Relaxed structures: Pm-3m YZn(100) on I-4 Cu2ZnSnSe4(001)

5 cells of YZn(100) on 2 of Cu2ZnSnSe4(001), with [02-1] along [110]; the film is strained by +1.1% and +1.1% in the plane and −1.0% along its normal. The learned potential PET-MAD placed the film on the substrate, for up to three pairs of terminations. DFT then relaxed up to 6 Å on each side of the interface, with the rest of the substrate held and the rest of the film rigid, and the same atoms of each slab alone.

The interface (16 Cu, 32 Se, 8 Sn, 20 Y and 28 Zn atoms), relaxed in r2SCAN+rVV10:
104
Lattice="5.6784 5.6784 0 -5.6784 5.6784 0 0 0 50.4" pbc="T T F"
Sn -0.952 7.682 7.506
Se 4.329 4.402 8.608
Se -2.009 4.738 8.74
Se -3.674 6.542 8.729
Se 1.361 7.194 8.76
Cu 2.204 5.086 9.346
Cu -2.693 8.419 9.939
Cu -2.834 2.927 10.131
Zn -5.531 5.641 10.12
Zn -0.181 5.693 10.107
Se -1.323 1.534 11.409
Se 1.364 4.112 11.42
Se -1.356 7.229 11.592
Se 1.363 9.806 11.598
Cu 0 2.839 12.978
Sn -2.839 5.678 12.978
Sn 2.839 5.678 12.978
Cu 0 8.518 12.978
Se 1.322 1.473 14.452
Se -1.321 4.205 14.452
Se 1.322 7.151 14.452
Se -1.321 9.884 14.452
Cu 0 0 15.811
Zn -2.839 2.839 15.811
Zn 2.839 2.839 15.811
Cu 0 5.678 15.811
Se -4.205 4.357 17.17
Se 1.473 4.357 17.17
Se -1.473 7 17.17
Se 4.205 7 17.17
Sn 0 2.839 18.644
Cu -2.839 5.678 18.644
Cu 2.839 5.678 18.644
Sn 0 8.518 18.644
Se -1.518 4.312 20.117
Se 4.161 4.312 20.117
Se -4.161 7.045 20.117
Se 1.518 7.045 20.117
Zn 0 0 21.476
Cu -2.839 2.839 21.476
Cu 2.839 2.839 21.476
Zn 0 5.678 21.476
Se -1.366 1.518 22.835
Se 1.366 4.161 22.835
Se -1.366 7.196 22.835
Se 1.366 9.839 22.835
Cu 0.007 2.822 24.28
Sn -2.836 5.655 24.252
Sn 2.825 5.728 24.358
Cu 0.02 8.517 24.355
Se 1.216 1.286 25.713
Se -1.369 4.191 25.703
Se -1.259 9.963 25.834
Se 1.347 7.218 25.918
Zn -2.868 8.439 26.757
Cu -0.029 5.644 27.109
Zn -2.747 2.874 27.311
Cu 0.011 11.343 27.475
Se 1.205 3.867 28.212
Se -1.603 7.058 28.319
Sn -0.695 2.086 28.765
Se 1.067 9.812 29.129
Cu -1.159 4.937 29.387
Se 2.232 6.416 29.944
Y -3.518 6.573 30.372
Y -0.183 7.573 30.665
Y 4.566 5.261 30.767
Y -2.551 3.158 31.005
Y 1.002 4.093 30.995
Zn -2.353 8.664 32.346
Zn -1.337 5.44 32.404
Zn -0.209 1.829 32.636
Zn 2.155 6.435 32.656
Zn 0.926 9.873 32.769
Y -3.557 6.474 34.17
Y 0.931 4.168 34.315
Y 4.324 5.276 34.318
Y -0.128 7.57 34.272
Y -2.4 3.064 34.353
Zn -0.167 1.903 36.013
Zn -1.303 5.31 36.013
Zn 2.104 6.446 36.013
Zn -2.439 8.717 36.013
Zn 0.969 9.853 36.013
Y -2.439 3.039 37.772
Y 0.968 4.175 37.772
Y 4.376 5.31 37.772
Y -3.574 6.446 37.772
Y -0.167 7.582 37.772
Zn -0.165 1.906 39.513
Zn -1.301 5.313 39.513
Zn 2.106 6.449 39.513
Zn -2.437 8.72 39.513
Zn 0.97 9.856 39.513
Y -2.444 3.037 41.294
Y 0.963 4.172 41.294
Y 4.37 5.308 41.294
Y -3.58 6.444 41.294
Y -0.172 7.579 41.294
Zn -0.172 1.905 42.856
Zn -1.308 5.312 42.856
Zn 2.099 6.447 42.856
Zn -2.444 8.719 42.856
Zn 0.963 9.854 42.856

The strained slab of Pm-3m YZn(100) alone (20 Y and 20 Zn atoms), relaxed in r2SCAN+rVV10:
40
Lattice="5.6784 5.6784 0 -5.6784 5.6784 0 0 0 25.6" pbc="T T F"
Y -1.184 2.151 6.864
Y 3.358 4.423 6.865
Y -0.048 5.558 6.866
Y -3.455 6.694 6.865
Y 1.087 8.965 6.864
Zn 1.088 3.285 8.424
Zn -2.32 4.421 8.423
Zn 2.224 6.695 8.424
Zn -1.184 7.83 8.424
Zn -0.048 11.237 8.422
Y -1.183 2.151 10.238
Y 3.359 4.422 10.238
Y -0.048 5.558 10.238
Y -3.455 6.693 10.238
Y 1.087 8.965 10.238
Zn 1.087 3.286 11.972
Zn -2.32 4.422 11.972
Zn 2.223 6.693 11.972
Zn -1.184 7.829 11.972
Zn -0.048 11.236 11.972
Y -1.184 2.151 13.732
Y 3.359 4.422 13.732
Y -0.048 5.558 13.732
Y -3.456 6.693 13.732
Y 1.087 8.965 13.732
Zn 1.09 3.288 15.472
Zn -2.317 4.424 15.472
Zn 2.225 6.695 15.472
Zn -1.182 7.831 15.472
Zn -0.046 11.238 15.472
Y -1.187 2.145 17.253
Y 3.356 4.417 17.253
Y -0.051 5.553 17.253
Y -3.458 6.688 17.253
Y 1.085 8.96 17.253
Zn 1.088 3.281 18.815
Zn -2.319 4.417 18.815
Zn 2.224 6.688 18.815
Zn -1.183 7.824 18.815
Zn -0.047 11.231 18.815

The interface (16 Cu, 32 Se, 8 Sn, 20 Y and 28 Zn atoms), relaxed in r2SCAN+rVV10:
104
Lattice="5.6784 5.6784 0 -5.6784 5.6784 0 0 0 48" pbc="T T F"
Se -4.012 4.203 6.927
Se 3.999 7.167 6.926
Se 1.232 4.433 7.017
Cu 5.663 5.675 6.987
Se -1.236 6.936 7.018
Zn 2.839 2.849 7.103
Cu 2.979 5.527 8.387
Cu -2.974 5.829 8.388
Sn -0.254 2.88 8.504
Sn 0.254 8.48 8.505
Se 1.417 1.478 9.945
Se -1.416 9.882 9.948
Se -1.632 4.43 10.004
Se 1.633 6.929 10.002
Zn 0 0 11.32
Cu -2.839 2.839 11.32
Cu 2.839 2.839 11.32
Zn 0 5.678 11.32
Se -1.366 1.518 12.679
Se 1.366 4.161 12.679
Se -1.366 7.196 12.679
Se 1.366 9.839 12.679
Cu 0 2.839 14.153
Sn -2.839 5.678 14.153
Sn 2.839 5.678 14.153
Cu 0 8.518 14.153
Se 1.322 1.473 15.627
Se -1.321 4.205 15.627
Se 1.322 7.151 15.627
Se -1.321 9.884 15.627
Cu 0 0 16.986
Zn -2.839 2.839 16.986
Zn 2.839 2.839 16.986
Cu 0 5.678 16.986
Se -4.205 4.357 18.344
Se 1.473 4.357 18.344
Se -1.473 7 18.344
Se 4.205 7 18.344
Sn 0 2.839 19.818
Cu -2.839 5.678 19.818
Cu 2.839 5.678 19.818
Sn 0 8.518 19.818
Se -1.518 4.312 21.292
Se 4.161 4.312 21.292
Se -4.161 7.045 21.292
Se 1.518 7.045 21.292
Cu 2.732 2.912 22.593
Zn 0.035 5.636 22.631
Zn 0 0.016 22.656
Cu -2.773 2.79 22.742
Se -1.471 7.153 23.77
Se -4.236 4.259 24.041
Se 1.45 4.261 24.07
Se -1.32 1.423 24.217
Cu -0.403 8.874 25.118
Cu 0.381 2.606 25.362
Sn -3.335 6.373 25.403
Sn 3.5 4.938 25.639
Se 0.505 7.078 26.448
Zn 2.558 6.633 27.443
Cu -1.425 8.094 27.355
Se -2.366 4.329 27.625
Se 1.036 3.322 27.709
Se -0.057 11.244 28.069
Y -0.141 5.632 28.796
Y 1.03 8.838 28.8
Y -3.413 6.699 28.883
Y 3.286 4.431 29.015
Y -1.128 2.228 29.091
Zn 2.187 6.692 30.625
Zn -1.204 7.854 30.662
Zn 0.008 11.208 30.803
Zn 1.105 3.278 30.9
Zn -2.398 4.441 30.86
Y -0.058 5.563 32.386
Y 1.067 8.929 32.426
Y -1.216 2.143 32.485
Y 3.368 4.441 32.473
Y -3.45 6.713 32.455
Zn 1.077 3.288 34.17
Zn -2.331 4.424 34.17
Zn 2.212 6.695 34.17
Zn -1.195 7.831 34.17
Zn -0.059 11.238 34.17
Y -1.195 2.153 35.929
Y 3.348 4.424 35.929
Y -0.059 5.56 35.929
Y -3.466 6.695 35.929
Y 1.077 8.967 35.929
Zn 1.079 3.29 37.67
Zn -2.328 4.426 37.67
Zn 2.215 6.697 37.67
Zn -1.192 7.833 37.67
Zn -0.057 11.24 37.67
Y -1.197 2.147 39.45
Y 3.345 4.419 39.45
Y -0.062 5.555 39.45
Y -3.469 6.69 39.45
Y 1.074 8.962 39.45
Zn 1.078 3.283 41.012
Zn -2.329 4.419 41.012
Zn 2.213 6.69 41.012
Zn -1.194 7.826 41.012
Zn -0.058 11.233 41.012

The interface (16 Cu, 32 Se, 8 Sn, 20 Y and 28 Zn atoms), relaxed in r2SCAN+rVV10:
104
Lattice="5.6784 5.6784 0 -5.6784 5.6784 0 0 0 48" pbc="T T F"
Se -4.012 4.203 6.757
Se 1.232 4.433 6.846
Cu 5.663 5.675 6.817
Se -1.236 6.936 6.848
Se 3.999 7.167 6.756
Zn 2.839 2.849 6.932
Cu 2.979 5.527 8.217
Cu -2.974 5.829 8.218
Sn -0.254 2.88 8.333
Sn 0.254 8.48 8.335
Se 1.417 1.478 9.775
Se -1.632 4.43 9.834
Se 1.633 6.929 9.832
Se -1.416 9.882 9.777
Zn 0 0 11.15
Cu -2.839 2.839 11.15
Cu 2.839 2.839 11.15
Zn 0 5.678 11.15
Se -1.366 1.518 12.509
Se 1.366 4.161 12.509
Se -1.366 7.196 12.509
Se 1.366 9.839 12.509
Cu 0 2.839 13.983
Sn -2.839 5.678 13.983
Sn 2.839 5.678 13.983
Cu 0 8.518 13.983
Se 1.322 1.473 15.457
Se -1.321 4.205 15.457
Se 1.322 7.151 15.457
Se -1.321 9.884 15.457
Cu 0 0 16.816
Zn -2.839 2.839 16.816
Zn 2.839 2.839 16.816
Cu 0 5.678 16.816
Se -4.205 4.357 18.174
Se 1.473 4.357 18.174
Se -1.473 7 18.174
Se 4.205 7 18.174
Sn 0 2.839 19.648
Cu -2.839 5.678 19.648
Cu 2.839 5.678 19.648
Sn 0 8.518 19.648
Se -1.518 4.312 21.122
Se 4.161 4.312 21.122
Se -4.161 7.045 21.122
Se 1.518 7.045 21.122
Zn 0 0.007 22.493
Cu -2.845 2.849 22.504
Zn 0.001 5.678 22.519
Cu -2.838 8.512 22.475
Se 1.444 4.211 23.837
Se -1.48 7.102 23.843
Se 4.201 7.068 23.832
Se -4.206 4.305 23.85
Cu 0.23 8.301 24.817
Cu -0.259 3.047 24.885
Sn 3.301 5.175 25.515
Sn -3.256 6.099 25.608
Se 1.394 7.05 26.478
Se -1.405 4.255 26.576
Cu -0.076 5.828 27.923
Zn 2.962 8.229 27.953
Se 2.293 3.233 28.325
Se 0.406 10.42 28.262
Zn 4.678 6.553 28.969
Zn -2.001 7.037 29.036
Zn 0.629 8.018 29.082
Zn -1.399 4.234 29.196
Zn 2.052 5.61 29.178
Y -1.486 9.678 30.515
Y 0.854 2.875 30.682
Y -3.864 5.1 30.659
Y 3.106 7.604 30.974
Y -0.312 6.177 31.068
Zn -0.334 0.564 32.484
Zn 2.053 5.086 32.544
Zn -2.646 7.438 32.516
Zn 0.725 8.645 32.584
Zn -1.496 4.033 32.716
Y 0.792 2.885 34.294
Y -3.751 5.157 34.294
Y -0.344 6.293 34.294
Y 3.063 7.428 34.294
Y -1.48 9.7 34.294
Zn -0.344 0.614 36.054
Zn -1.48 4.021 36.054
Zn 1.927 5.157 36.054
Zn -2.615 7.428 36.054
Zn 0.792 8.564 36.054
Y 0.791 2.885 37.795
Y -3.752 5.157 37.795
Y -0.345 6.292 37.795
Y 3.062 7.428 37.795
Y -1.481 9.7 37.795
Zn -0.345 0.613 39.622
Zn -1.48 4.021 39.622
Zn 1.927 5.156 39.622
Zn -2.616 7.428 39.622
Zn 0.791 8.563 39.622
Y 0.785 2.882 41.227
Y -3.758 5.154 41.227
Y -0.351 6.289 41.227
Y 3.056 7.425 41.227
Y -1.487 9.696 41.227

The strained slab of Pm-3m YZn(100) alone (20 Y and 20 Zn atoms), relaxed in r2SCAN+rVV10:
40
Lattice="5.6784 5.6784 0 -5.6784 5.6784 0 0 0 25.6" pbc="T T F"
Zn -0.332 0.585 6.759
Zn -1.459 4.01 6.756
Zn 1.955 5.142 6.76
Zn -2.582 7.411 6.761
Zn 0.801 8.546 6.762
Y 0.812 2.866 8.383
Y -3.731 5.139 8.387
Y -0.322 6.272 8.389
Y 3.085 7.414 8.386
Y -1.462 9.682 8.392
Zn -0.322 0.601 10.165
Zn -1.458 4.004 10.166
Zn 1.946 5.141 10.166
Zn -2.596 7.409 10.166
Zn 0.814 8.546 10.166
Y 0.812 2.869 11.883
Y -3.731 5.141 11.883
Y -0.324 6.276 11.883
Y 3.083 7.412 11.883
Y -1.459 9.683 11.883
Zn -0.324 0.598 13.643
Zn -1.459 4.005 13.643
Zn 1.948 5.141 13.643
Zn -2.595 7.412 13.643
Zn 0.812 8.548 13.643
Y 0.811 2.869 15.384
Y -3.732 5.14 15.384
Y -0.325 6.276 15.384
Y 3.082 7.412 15.384
Y -1.46 9.683 15.384
Zn -0.324 0.597 17.211
Zn -1.46 4.004 17.211
Zn 1.947 5.14 17.211
Zn -2.596 7.411 17.211
Zn 0.811 8.547 17.211
Y 0.805 2.866 18.815
Y -3.737 5.137 18.815
Y -0.33 6.273 18.815
Y 3.077 7.409 18.815
Y -1.466 9.68 18.815
